Relaxed structures from a DFT study of Ni substituting for Si at the coincidence interface of Pnma NiSi(010) with two sheets of graphene

They can include metastable forms and reference structures, such as a clean host or a free molecule. Learned potentials proposed many of the starting structures, and made any amorphous part.

A slab (C84Ni66Si64), relaxed in r2SCAN+rVV10 with the first 58 atoms held:
214
Lattice="5.0979 5.5565 0 -10.1958 11.1131 0 0 0 31.92" pbc="T T F"
C -0.594 2.065 9.863
C 0.781 2.507 9.867
C -1.647 3.036 9.866
C 1.106 3.917 9.866
C -1.322 4.446 9.875
C 2.48 4.359 9.868
C 0.053 4.889 9.871
C -3.749 4.976 9.891
C -2.375 5.417 9.891
C 2.805 5.77 9.868
C -4.802 5.947 9.9
C 4.179 6.213 9.862
C 0.378 6.3 9.873
C 1.752 6.742 9.866
C -2.049 6.828 9.9
C -0.675 7.27 9.892
C -4.477 7.357 9.908
C -3.103 7.799 9.903
C -6.905 7.886 9.902
C 2.077 8.152 9.867
C -5.531 8.328 9.909
C -0.35 8.68 9.893
C -7.959 8.858 9.888
C 1.024 9.122 9.882
C -2.778 9.209 9.908
C -5.206 9.739 9.904
C -1.403 9.651 9.904
C -3.831 10.181 9.909
C -7.634 10.268 9.876
C -6.26 10.71 9.884
C -1.078 11.061 9.904
C -8.687 11.239 9.863
C -3.506 11.59 9.909
C -2.132 12.033 9.91
C -5.935 12.12 9.878
C -8.362 12.648 9.864
C -4.56 12.562 9.895
C -6.988 13.09 9.866
C -4.235 13.972 9.882
C -6.663 14.5 9.867
C -5.289 14.943 9.87
C -4.963 16.354 9.863
Si -2.741 3.088 13.341
Si 2.358 3.109 13.333
Si -0.199 5.089 13.341
Si -2.754 8.647 13.346
Si -7.851 8.66 13.332
Si -5.306 10.656 13.338
Si -0.206 10.655 13.345
Si -5.287 16.213 13.329
Ni 0.627 1.664 13.402
Ni -1.927 6.532 13.411
Ni 3.173 6.527 13.409
Ni -4.482 7.213 13.417
Ni 0.625 7.204 13.419
Ni -7.029 12.102 13.413
Ni -1.935 12.096 13.412
Ni -4.481 12.772 13.406
C 0.455 1.125 6.507
C -0.599 2.098 6.507
C 2.154 2.977 6.507
C -0.274 3.506 6.508
C -2.701 4.036 6.514
C 1.1 3.95 6.507
C -1.327 4.479 6.512
C 3.853 4.829 6.507
C -3.755 5.009 6.52
C 1.426 5.359 6.508
C 2.8 5.802 6.507
C -1.002 5.888 6.515
C 0.372 6.332 6.512
C -3.429 6.417 6.522
C -5.857 6.946 6.525
C -2.056 6.861 6.52
C 3.125 7.211 6.508
C -4.483 7.39 6.525
C 0.697 7.74 6.514
C -6.911 7.919 6.523
C 2.071 8.184 6.512
C -1.73 8.269 6.522
C -0.356 8.713 6.52
C -4.158 8.798 6.525
C -2.784 9.242 6.525
C -6.585 9.328 6.521
C -5.211 9.771 6.523
C -9.013 9.857 6.512
C -0.031 10.121 6.522
C -7.639 10.301 6.515
C -2.458 10.651 6.525
C -1.085 11.094 6.525
C -4.886 11.18 6.521
C -3.512 11.624 6.523
C -7.314 11.709 6.512
C -5.94 12.153 6.515
C -8.367 12.682 6.508
C -3.187 13.032 6.521
C -5.614 13.561 6.512
C -4.24 14.005 6.515
C -6.668 14.534 6.508
C -4.969 16.386 6.508
Si -0.931 2.234 14.946
Si -3.487 5.946 14.946
Si -6.043 7.803 14.945
Si -0.938 7.797 14.945
Si -3.491 11.513 14.948
Si -6.033 13.359 14.949
Ni 0.729 3.765 14.958
Ni -1.824 4.42 14.959
Ni 3.282 4.428 14.96
Si 1.617 5.947 14.953
Ni -4.379 9.328 14.952
Ni 0.726 9.32 14.954
Ni -6.927 9.987 14.957
Ni -1.831 9.983 14.957
Si -8.585 11.519 14.951
Ni -4.371 14.888 14.956
Ni 0.646 1.664 16.646
Si -2.774 3.161 16.61
Si 2.327 3.173 16.613
Si -0.224 5.02 16.613
Ni -1.906 6.529 16.635
Ni 3.199 6.532 16.645
Ni -4.461 7.214 16.634
Ni 0.642 7.212 16.64
Si -7.873 8.731 16.614
Si -2.779 8.718 16.604
Si -5.327 10.586 16.609
Si -0.23 10.579 16.606
Ni -7 12.096 16.647
Ni -1.907 12.092 16.637
Ni -4.455 12.778 16.643
Si -5.313 16.142 16.617
Si -0.951 2.258 18.292
Ni 0.735 3.759 18.293
Ni -1.826 4.433 18.282
Ni 3.286 4.441 18.29
Si -3.516 5.933 18.28
Si 1.593 5.94 18.29
Si -6.057 7.812 18.287
Si -0.966 7.803 18.286
Ni -4.37 9.316 18.28
Ni 0.723 9.309 18.282
Ni -6.915 9.996 18.293
Ni -1.826 9.988 18.279
Si -8.597 11.507 18.3
Si -3.507 11.497 18.285
Si -6.05 13.377 18.293
Ni -4.361 14.88 18.298
Si -2.78 3.163 19.945
Si -0.237 5.029 19.944
Ni -1.932 6.525 19.937
Ni 3.194 6.541 19.942
Ni -4.468 7.205 19.941
Ni 0.629 7.213 19.939
Si -2.789 8.708 19.935
Si -0.232 10.58 19.946
Ni -6.995 12.103 19.949
Ni -1.912 12.094 19.939
Ni -4.452 12.774 19.943
Ni 0.646 1.666 19.961
Si 2.339 3.172 19.957
Si -7.862 8.728 19.962
Si -5.314 10.586 19.954
Si -5.317 16.154 19.958
Si -0.967 2.252 21.637
Ni 0.733 3.757 21.589
Ni -1.839 4.439 21.589
Ni 3.279 4.453 21.619
Si 1.609 5.952 21.599
Si -6.031 7.802 21.619
Si -0.998 7.787 21.613
Ni -4.37 9.311 21.619
Ni 0.707 9.302 21.592
Ni -6.906 10.008 21.617
Ni -1.854 9.976 21.581
Si -8.576 11.52 21.64
Si -3.498 11.528 21.645
Si -6.031 13.365 21.634
Ni -4.367 14.893 21.599
Si -3.542 5.941 21.661
Si -0.223 5.05 23.239
Ni 0.632 7.231 23.185
Ni -1.919 12.129 23.227
Ni 0.65 1.657 23.279
Si -2.801 3.219 23.308
Si 2.324 3.177 23.291
Ni -1.938 6.539 23.308
Ni 3.166 6.589 23.317
Si -7.871 8.735 23.284
Si -2.801 8.686 23.285
Si -0.388 10.434 23.292
Si -5.287 10.624 23.262
Ni -6.983 12.14 23.319
Ni -4.451 12.82 23.253
Si -5.347 16.167 23.29
Ni -4.485 7.169 23.354
Ni 0.758 3.767 24.787
Ni -1.728 4.51 24.838
Ni 3.239 4.526 24.805
Ni 0.677 9.236 24.842
Ni -4.327 9.366 24.838
Ni -6.881 10.048 24.822
Ni -4.323 14.916 24.81
Si -0.978 2.36 24.892
Si -8.629 11.46 24.914
Si -3.512 5.786 24.956
Si 1.438 5.931 24.974
Si -6.131 7.988 24.956
Si -6.112 13.588 24.982
Ni -1.731 9.323 25.075
Si -0.658 7.281 25.173
Si -2.939 11.231 25.32
Ni -0.622 11.456 25.305
Ni -5.099 11.669 25.297

A slab (C84Ni66Si64), relaxed in r2SCAN+rVV10 with the first 58 atoms held:
214
Lattice="5.0979 5.5565 0 -10.1958 11.1131 0 0 0 31.92" pbc="T T F"
C -0.594 2.065 9.863
C 0.781 2.507 9.867
C -1.647 3.036 9.866
C 1.106 3.917 9.866
C -1.322 4.446 9.875
C 2.48 4.359 9.868
C 0.053 4.889 9.871
C -3.749 4.976 9.891
C -2.375 5.417 9.891
C 2.805 5.77 9.868
C -4.802 5.947 9.9
C 4.179 6.213 9.862
C 0.378 6.3 9.873
C 1.752 6.742 9.866
C -2.049 6.828 9.9
C -0.675 7.27 9.892
C -4.477 7.357 9.908
C -3.103 7.799 9.903
C -6.905 7.886 9.902
C 2.077 8.152 9.867
C -5.531 8.328 9.909
C -0.35 8.68 9.893
C -7.959 8.858 9.888
C 1.024 9.122 9.882
C -2.778 9.209 9.908
C -5.206 9.739 9.904
C -1.403 9.651 9.904
C -3.831 10.181 9.909
C -7.634 10.268 9.876
C -6.26 10.71 9.884
C -1.078 11.061 9.904
C -8.687 11.239 9.863
C -3.506 11.59 9.909
C -2.132 12.033 9.91
C -5.935 12.12 9.878
C -8.362 12.648 9.864
C -4.56 12.562 9.895
C -6.988 13.09 9.866
C -4.235 13.972 9.882
C -6.663 14.5 9.867
C -5.289 14.943 9.87
C -4.963 16.354 9.863
Si -2.741 3.088 13.341
Si 2.358 3.109 13.333
Si -0.199 5.089 13.341
Si -2.754 8.647 13.346
Si -7.851 8.66 13.332
Si -5.306 10.656 13.338
Si -0.206 10.655 13.345
Si -5.287 16.213 13.329
Ni 0.627 1.664 13.402
Ni -1.927 6.532 13.411
Ni 3.173 6.527 13.409
Ni -4.482 7.213 13.417
Ni 0.625 7.204 13.419
Ni -7.029 12.102 13.413
Ni -1.935 12.096 13.412
Ni -4.481 12.772 13.406
C 0.346 1.122 6.503
C -0.708 2.095 6.504
C 2.046 2.974 6.504
C -0.382 3.503 6.505
C 0.992 3.947 6.504
C -2.81 4.032 6.512
C -1.436 4.476 6.51
C 3.745 4.826 6.504
C -3.863 5.005 6.517
C 1.317 5.355 6.505
C 2.691 5.799 6.504
C -1.11 5.885 6.512
C 0.264 6.328 6.51
C -3.538 6.414 6.519
C -5.965 6.943 6.521
C -2.164 6.857 6.518
C 3.017 7.208 6.505
C -4.592 7.387 6.522
C 0.589 7.737 6.512
C -7.019 7.916 6.519
C 1.963 8.181 6.509
C -1.839 8.266 6.519
C -0.465 8.71 6.517
C -4.266 8.795 6.522
C -2.892 9.239 6.522
C -6.694 9.324 6.517
C -5.32 9.768 6.519
C -0.139 10.118 6.519
C -7.747 10.297 6.511
C -2.567 10.647 6.522
C -1.193 11.091 6.522
C -4.994 11.177 6.517
C -3.621 11.62 6.52
C -7.422 11.706 6.508
C -6.048 12.149 6.511
C -8.476 12.679 6.505
C -3.295 13.029 6.517
C -5.723 13.558 6.509
C -4.349 14.002 6.512
C -6.776 14.531 6.505
C -4.023 15.41 6.508
C -5.077 16.383 6.505
Si -0.93 2.232 14.947
Si -3.483 5.945 14.945
Si -6.046 7.807 14.944
Si -0.935 7.794 14.947
Si -3.492 11.515 14.948
Si -6.036 13.361 14.948
Ni 0.73 3.764 14.957
Ni -1.822 4.418 14.961
Ni 3.282 4.428 14.963
Si 1.618 5.947 14.953
Ni -4.381 9.329 14.952
Ni 0.727 9.319 14.954
Ni -6.929 9.989 14.957
Ni -1.831 9.983 14.955
Si -8.587 11.521 14.951
Ni -4.372 14.889 14.952
Ni 0.648 1.663 16.648
Si -2.768 3.156 16.612
Si 2.329 3.177 16.62
Si -0.219 5.014 16.617
Ni -1.902 6.524 16.637
Ni 3.202 6.528 16.648
Ni -4.463 7.215 16.628
Ni 0.647 7.207 16.643
Si -7.881 8.738 16.615
Si -2.781 8.714 16.598
Si -5.332 10.593 16.605
Si -0.231 10.583 16.599
Ni -7.004 12.101 16.648
Ni -1.91 12.097 16.636
Ni -4.461 12.784 16.639
Si -5.313 16.139 16.621
Si -0.941 2.245 18.301
Ni 0.74 3.752 18.302
Ni -1.818 4.424 18.286
Ni 3.289 4.437 18.307
Si -3.512 5.926 18.267
Si 1.601 5.931 18.294
Si -6.065 7.827 18.276
Si -0.964 7.808 18.277
Ni -4.375 9.324 18.271
Ni 0.726 9.306 18.272
Ni -6.921 10.005 18.294
Ni -1.834 9.992 18.261
Si -8.6 11.515 18.312
Si -3.517 11.506 18.282
Si -6.052 13.373 18.303
Ni -4.364 14.885 18.305
Si -2.771 3.143 19.931
Ni -1.925 6.521 19.914
Ni -4.471 7.212 19.911
Ni 0.632 7.203 19.928
Si -2.789 8.71 19.918
Si -0.248 10.583 19.915
Ni -1.919 12.104 19.917
Ni 0.65 1.662 19.987
Si 2.331 3.178 19.983
Si -0.223 5.019 19.957
Ni 3.202 6.53 19.958
Si -7.87 8.741 19.969
Si -5.317 10.595 19.951
Ni -6.998 12.11 19.973
Ni -4.456 12.784 19.951
Si -5.308 16.145 19.984
Ni 0.706 9.292 21.54
Ni 0.725 3.768 21.64
Ni -1.84 4.425 21.562
Ni 3.278 4.448 21.64
Si -3.563 5.924 21.593
Si 1.609 5.958 21.62
Si -6.028 7.817 21.583
Si -1.001 7.784 21.594
Ni -4.362 9.322 21.606
Ni -6.898 10.014 21.626
Ni -1.851 9.977 21.559
Si -3.489 11.528 21.634
Ni -4.357 14.897 21.639
Si -0.959 2.248 21.655
Si -8.574 11.53 21.681
Si -6.023 13.37 21.663
Ni 0.629 7.253 23.148
Ni -2.046 6.489 23.172
Si -0.314 10.478 23.202
Ni -1.886 12.126 23.198
Ni 0.656 1.66 23.349
Si -2.818 3.218 23.285
Si 2.313 3.188 23.332
Si -0.272 5.125 23.27
Ni 3.177 6.587 23.326
Ni -4.499 7.161 23.309
Si -7.822 8.717 23.302
Si -2.763 8.654 23.255
Si -5.274 10.607 23.272
Ni -6.961 12.132 23.349
Ni -4.413 12.805 23.271
Si -5.349 16.161 23.331
Ni 0.73 3.861 24.8
Ni -1.795 4.497 24.81
Ni 3.2 4.562 24.825
Ni 0.611 9.216 24.805
Ni -4.235 9.364 24.828
Ni -4.295 14.887 24.816
Si -0.989 2.403 24.881
Ni -6.835 9.969 24.859
Si -8.567 11.412 24.932
Si -3.53 5.832 25
Si 1.417 6.081 24.988
Si -6.018 7.901 25.001
Si -6.118 13.617 24.996
Si -3.008 11.319 25.121
Ni -0.751 6.935 25.152
Ni -0.743 11.267 25.287
Ni -5.161 11.669 25.305
Si -1.622 9.061 25.385

A slab (C84Ni66Si64), relaxed in r2SCAN+rVV10 with the first 58 atoms held:
214
Lattice="5.0979 5.5565 0 -10.1958 11.1131 0 0 0 31.92" pbc="T T F"
C -0.594 2.065 9.863
C 0.781 2.507 9.867
C -1.647 3.036 9.866
C 1.106 3.917 9.866
C -1.322 4.446 9.875
C 2.48 4.359 9.868
C 0.053 4.889 9.871
C -3.749 4.976 9.891
C -2.375 5.417 9.891
C 2.805 5.77 9.868
C -4.802 5.947 9.9
C 4.179 6.213 9.862
C 0.378 6.3 9.873
C 1.752 6.742 9.866
C -2.049 6.828 9.9
C -0.675 7.27 9.892
C -4.477 7.357 9.908
C -3.103 7.799 9.903
C -6.905 7.886 9.902
C 2.077 8.152 9.867
C -5.531 8.328 9.909
C -0.35 8.68 9.893
C -7.959 8.858 9.888
C 1.024 9.122 9.882
C -2.778 9.209 9.908
C -5.206 9.739 9.904
C -1.403 9.651 9.904
C -3.831 10.181 9.909
C -7.634 10.268 9.876
C -6.26 10.71 9.884
C -1.078 11.061 9.904
C -8.687 11.239 9.863
C -3.506 11.59 9.909
C -2.132 12.033 9.91
C -5.935 12.12 9.878
C -8.362 12.648 9.864
C -4.56 12.562 9.895
C -6.988 13.09 9.866
C -4.235 13.972 9.882
C -6.663 14.5 9.867
C -5.289 14.943 9.87
C -4.963 16.354 9.863
Si -2.741 3.088 13.341
Si 2.358 3.109 13.333
Si -0.199 5.089 13.341
Si -2.754 8.647 13.346
Si -7.851 8.66 13.332
Si -5.306 10.656 13.338
Si -0.206 10.655 13.345
Si -5.287 16.213 13.329
Ni 0.627 1.664 13.402
Ni -1.927 6.532 13.411
Ni 3.173 6.527 13.409
Ni -4.482 7.213 13.417
Ni 0.625 7.204 13.419
Ni -7.029 12.102 13.413
Ni -1.935 12.096 13.412
Ni -4.481 12.772 13.406
C 0.343 1.076 6.5
C -0.711 2.049 6.5
C 2.042 2.928 6.5
C -0.385 3.458 6.502
C 0.989 3.901 6.501
C -2.813 3.987 6.508
C -1.439 4.431 6.506
C 3.742 4.781 6.5
C -3.866 4.96 6.514
C 1.314 5.31 6.502
C -1.114 5.839 6.508
C 2.688 5.754 6.501
C 0.26 6.283 6.506
C -3.541 6.368 6.516
C -2.167 6.812 6.514
C -5.969 6.897 6.518
C 3.013 7.162 6.501
C -4.595 7.341 6.518
C 0.586 7.691 6.508
C -7.022 7.87 6.516
C 1.96 8.135 6.506
C -1.842 8.22 6.516
C -4.269 8.749 6.518
C -0.468 8.664 6.514
C -2.896 9.193 6.519
C -6.697 9.279 6.513
C -5.323 9.723 6.516
C -0.142 10.073 6.516
C -7.751 10.252 6.508
C -2.57 10.602 6.519
C -1.196 11.046 6.519
C -4.998 11.131 6.514
C -3.624 11.575 6.516
C -7.425 11.66 6.505
C -6.051 12.104 6.508
C -8.479 12.633 6.502
C -3.298 12.983 6.514
C -5.726 13.512 6.506
C -4.352 13.956 6.508
C -6.78 14.485 6.502
C -4.027 15.364 6.505
C -5.08 16.338 6.502
Si -0.935 2.238 14.945
Si -6.04 7.803 14.946
Si -0.937 7.798 14.946
Si -8.585 11.513 14.944
Si -3.49 11.513 14.947
Si -6.033 13.358 14.948
Ni 0.727 3.765 14.96
Ni -1.826 4.422 14.954
Ni 3.281 4.427 14.957
Si 1.617 5.948 14.953
Si -3.486 5.952 14.952
Ni -4.375 9.327 14.958
Ni 0.727 9.323 14.958
Ni -6.926 9.985 14.955
Ni -1.828 9.983 14.954
Ni -4.372 14.886 14.954
Ni 0.646 1.66 16.633
Si -2.771 3.168 16.614
Si 2.331 3.166 16.606
Si -0.231 5.022 16.611
Ni -1.902 6.534 16.637
Ni 3.198 6.534 16.646
Ni -4.456 7.219 16.648
Ni 0.644 7.214 16.642
Si -7.874 8.729 16.611
Si -2.77 8.726 16.613
Si -5.328 10.589 16.606
Si -0.227 10.587 16.607
Ni -7.003 12.091 16.641
Ni -1.906 12.093 16.634
Ni -4.457 12.779 16.637
Si -5.317 16.139 16.614
Si -0.944 2.254 18.289
Ni 0.741 3.75 18.276
Ni -1.818 4.43 18.301
Ni 3.285 4.431 18.287
Si -3.496 5.935 18.288
Si 1.598 5.933 18.285
Si -6.07 7.813 18.29
Si -0.959 7.805 18.296
Ni -4.372 9.326 18.269
Ni 0.728 9.318 18.279
Ni -6.924 9.993 18.293
Ni -1.815 9.999 18.288
Si -8.605 11.498 18.289
Si -3.501 11.502 18.286
Si -6.059 13.364 18.291
Ni -4.368 14.873 18.292
Si -2.799 3.16 19.947
Si -0.212 5.02 19.935
Ni 3.206 6.526 19.929
Ni -4.458 7.239 19.893
Ni 0.64 7.205 19.941
Si -2.778 8.736 19.938
Si -5.325 10.592 19.943
Ni -4.469 12.776 19.934
Ni 0.649 1.643 19.956
Si 2.335 3.158 19.955
Ni -1.909 6.551 19.975
Si -7.875 8.723 19.964
Si -0.219 10.589 19.979
Ni -7.015 12.093 19.955
Ni -1.91 12.099 19.959
Si -5.318 16.128 19.966
Ni -1.813 4.457 21.524
Si -0.924 2.208 21.62
Ni 0.741 3.715 21.598
Ni 3.285 4.403 21.637
Si 1.632 5.891 21.562
Si -3.575 5.996 21.619
Si -5.989 7.79 21.604
Si -0.955 7.897 21.596
Ni -4.374 9.325 21.598
Ni -6.927 9.999 21.61
Ni -1.85 10.001 21.557
Si -3.524 11.518 21.623
Ni -4.381 14.869 21.622
Ni 0.767 9.377 21.656
Si -8.613 11.525 21.685
Si -6.04 13.323 21.658
Si -2.745 3.144 23.115
Ni 0.644 7.149 23.076
Ni -1.91 12.12 23.125
Si -0.237 5.048 23.209
Ni -1.948 6.584 23.156
Si 2.271 3.121 23.313
Ni 3.188 6.574 23.31
Si -7.861 8.675 23.256
Si -2.836 8.764 23.299
Si -5.325 10.563 23.279
Ni -7.023 12.082 23.33
Ni -4.456 12.758 23.291
Si -5.34 16.134 23.317
Ni 0.592 1.621 23.427
Ni -4.469 7.202 23.372
Ni -0.615 9.067 23.804
Si -4.004 5.09 24.099
Ni -1.87 4.619 24.693
Ni 0.677 3.804 24.804
Ni 3.225 4.479 24.762
Ni -6.885 9.895 24.844
Ni -4.31 14.834 24.806
Si -6.069 7.827 24.937
Ni -4.329 9.346 24.927
Si -1.148 2.472 25.024
Si 1.508 5.911 24.97
Si -8.581 11.355 24.972
Si -3.158 11.407 24.988
Si -6.146 13.569 24.967
Si -0.755 7.085 25.141
Ni 1.613 8.143 25.131
Ni -0.912 11.159 25.067
Ni -5.296 11.624 25.328
Si -2.072 9.222 25.623

A slab (C84Ni65Si65), relaxed in r2SCAN+rVV10 with the first 58 atoms held:
214
Lattice="5.0979 5.5565 0 -10.1958 11.1131 0 0 0 31.92" pbc="T T F"
C -0.594 2.065 9.863
C 0.781 2.507 9.867
C -1.647 3.036 9.866
C 1.106 3.917 9.866
C -1.322 4.446 9.875
C 2.48 4.359 9.868
C 0.053 4.889 9.871
C -3.749 4.976 9.891
C -2.375 5.417 9.891
C 2.805 5.77 9.868
C -4.802 5.947 9.9
C 4.179 6.213 9.862
C 0.378 6.3 9.873
C 1.752 6.742 9.866
C -2.049 6.828 9.9
C -0.675 7.27 9.892
C -4.477 7.357 9.908
C -3.103 7.799 9.903
C -6.905 7.886 9.902
C 2.077 8.152 9.867
C -5.531 8.328 9.909
C -0.35 8.68 9.893
C -7.959 8.858 9.888
C 1.024 9.122 9.882
C -2.778 9.209 9.908
C -5.206 9.739 9.904
C -1.403 9.651 9.904
C -3.831 10.181 9.909
C -7.634 10.268 9.876
C -6.26 10.71 9.884
C -1.078 11.061 9.904
C -8.687 11.239 9.863
C -3.506 11.59 9.909
C -2.132 12.033 9.91
C -5.935 12.12 9.878
C -8.362 12.648 9.864
C -4.56 12.562 9.895
C -6.988 13.09 9.866
C -4.235 13.972 9.882
C -6.663 14.5 9.867
C -5.289 14.943 9.87
C -4.963 16.354 9.863
Si -2.741 3.088 13.341
Si 2.358 3.109 13.333
Si -0.199 5.089 13.341
Si -2.754 8.647 13.346
Si -7.851 8.66 13.332
Si -5.306 10.656 13.338
Si -0.206 10.655 13.345
Si -5.287 16.213 13.329
Ni 0.627 1.664 13.402
Ni -1.927 6.532 13.411
Ni 3.173 6.527 13.409
Ni -4.482 7.213 13.417
Ni 0.625 7.204 13.419
Ni -7.029 12.102 13.413
Ni -1.935 12.096 13.412
Ni -4.481 12.772 13.406
C 0.434 1.08 6.504
C 0.759 2.489 6.504
C 2.133 2.933 6.504
C -1.669 3.018 6.507
C -0.295 3.462 6.505
C -2.722 3.991 6.512
C 2.458 4.341 6.504
C 3.832 4.785 6.504
C 0.031 4.87 6.508
C 1.405 5.314 6.505
C -2.397 5.399 6.515
C -1.023 5.843 6.513
C -4.824 5.928 6.522
C 4.158 6.193 6.504
C -3.45 6.372 6.52
C 1.73 6.722 6.507
C -5.878 6.902 6.523
C 3.104 7.166 6.505
C -0.698 7.251 6.516
C 0.677 7.695 6.512
C -3.125 7.781 6.522
C -1.751 8.225 6.52
C -5.553 8.31 6.522
C -7.98 8.839 6.515
C -4.179 8.754 6.523
C 1.002 9.104 6.515
C -6.606 9.283 6.518
C -1.426 9.633 6.522
C -0.052 10.077 6.52
C -3.853 10.162 6.522
C -2.479 10.606 6.523
C -6.281 10.691 6.515
C -4.907 11.135 6.518
C -8.709 11.22 6.507
C -7.335 11.664 6.509
C -2.154 12.014 6.522
C -4.582 12.543 6.516
C -3.208 12.987 6.518
C -7.009 13.073 6.507
C -5.635 13.516 6.51
C -5.31 14.925 6.507
C -3.936 15.369 6.509
Si -0.928 2.234 14.944
Si -3.486 5.947 14.947
Si -6.045 7.806 14.945
Si -0.936 7.796 14.945
Si -3.493 11.516 14.949
Ni 0.732 3.763 14.954
Ni -1.822 4.42 14.959
Ni 3.285 4.427 14.961
Si 1.619 5.944 14.95
Ni -4.38 9.329 14.956
Ni 0.727 9.32 14.955
Ni -6.928 9.989 14.957
Ni -1.833 9.983 14.954
Si -8.585 11.519 14.95
Si -6.035 13.359 14.95
Ni -4.372 14.888 14.954
Ni 0.651 1.662 16.644
Si -2.764 3.154 16.606
Si 2.332 3.174 16.617
Si -0.217 5.016 16.611
Ni -1.901 6.526 16.631
Ni 3.206 6.528 16.64
Ni -4.464 7.217 16.638
Ni 0.648 7.207 16.639
Si -7.882 8.741 16.618
Si -2.78 8.716 16.601
Si -5.334 10.592 16.609
Si -0.234 10.588 16.596
Ni -1.912 12.099 16.636
Ni -4.46 12.784 16.642
Si -5.31 16.137 16.622
Ni -7.004 12.1 16.653
Si -0.938 2.24 18.297
Ni 0.744 3.75 18.293
Ni -1.812 4.425 18.277
Ni 3.293 4.435 18.302
Si -3.505 5.921 18.266
Si 1.61 5.931 18.285
Si -6.073 7.828 18.28
Si -0.964 7.807 18.274
Ni -4.376 9.326 18.272
Ni 0.727 9.306 18.26
Ni -6.925 10.004 18.304
Ni -1.83 9.992 18.266
Si -8.604 11.517 18.316
Si -3.514 11.505 18.285
Si -6.049 13.37 18.307
Ni -4.366 14.886 18.313
Si -2.772 3.149 19.92
Si -0.207 5.022 19.941
Ni -1.915 6.522 19.918
Ni -4.471 7.216 19.893
Ni 0.641 7.206 19.917
Si -2.783 8.71 19.924
Si -0.243 10.58 19.918
Ni -1.916 12.097 19.93
Ni 0.645 1.663 19.991
Si 2.335 3.179 19.98
Ni 3.198 6.534 19.961
Si -7.873 8.736 19.978
Si -5.316 10.594 19.955
Ni -7 12.11 19.979
Ni -4.455 12.78 19.958
Si -5.316 16.148 19.99
Ni -1.834 4.45 21.534
Ni 0.737 3.751 21.62
Si -3.559 5.962 21.597
Si 1.609 5.976 21.636
Si -6.004 7.802 21.6
Si -0.964 7.78 21.585
Ni -4.354 9.318 21.602
Ni 0.704 9.292 21.559
Ni -6.91 10.011 21.619
Ni -1.84 9.95 21.593
Si -3.492 11.509 21.635
Si -0.974 2.26 21.668
Ni 3.27 4.454 21.654
Si -8.589 11.539 21.692
Si -6.018 13.359 21.67
Ni -4.371 14.902 21.652
Ni -1.947 6.483 23.126
Si -2.859 3.345 23.232
Si -0.244 5.04 23.241
Ni 0.599 7.233 23.23
Si -0.247 10.522 23.189
Ni -1.896 12.11 23.18
Si 2.32 3.147 23.307
Ni -4.506 7.148 23.335
Si -2.768 8.607 23.276
Si -7.831 8.689 23.275
Si -5.289 10.575 23.271
Ni -6.976 12.104 23.336
Ni -4.418 12.767 23.291
Si -5.36 16.202 23.326
Ni 0.624 1.666 23.396
Ni 3.152 6.654 23.379
Ni 0.752 3.812 24.805
Ni 3.244 4.498 24.793
Ni -6.86 9.921 24.842
Ni -4.307 14.879 24.778
Ni -1.778 4.661 24.927
Ni -4.265 9.323 24.86
Si -0.983 2.469 24.989
Si 1.463 5.906 25.031
Si -6.022 7.853 24.995
Si -8.559 11.393 24.952
Si -6.109 13.576 24.98
Si -0.922 6.989 25.134
Si -3.114 11.395 25.059
Ni -0.836 11.161 25.22
Ni 1.878 8.089 25.256
Ni -5.253 11.62 25.328
Si -3.938 4.714 25.44
Si -1.96 9.188 25.49
